Relaxed crystal structures

CaSb2Br2 (R-3m), relaxed in r2SCAN+rVV10:
{"group": "R-3m", "cell": {"a": 4.147, "c": 34.454}, "sites": [["Ca", "3a", 0, 0, 0], ["Sb", "6c", 0, 0, 0.1898], ["Br", "6c", 0, 0, 0.3797]]}

MgSb2Br2 (R-3m), relaxed in r2SCAN+rVV10:
{"group": "R-3m", "cell": {"a": 3.968, "c": 34.588}, "sites": [["Mg", "3a", 0, 0, 0], ["Sb", "6c", 0, 0, 0.1906], ["Br", "6c", 0, 0, 0.3752]]}

Ca3SbBr6 (P-3m1), relaxed in r2SCAN+rVV10:
{"group": "P-3m1", "cell": {"a": 4.194, "c": 42.861}, "sites": [["Sb", "2d", "1/3", "2/3", 0.0184], ["Ca", "2c", 0, 0, 0.1333], ["Ca", "2c", 0, 0, 0.2799], ["Ca", "2c", 0, 0, 0.4266], ["Br", "2d", "1/3", "2/3", 0.17], ["Br", "2d", "1/3", "2/3", 0.3166], ["Br", "2d", "1/3", "2/3", 0.4634], ["Br", "2d", "1/3", "2/3", 0.9035], ["Br", "2d", "1/3", "2/3", 0.7568], ["Br", "2d", "1/3", "2/3", 0.6101]]}
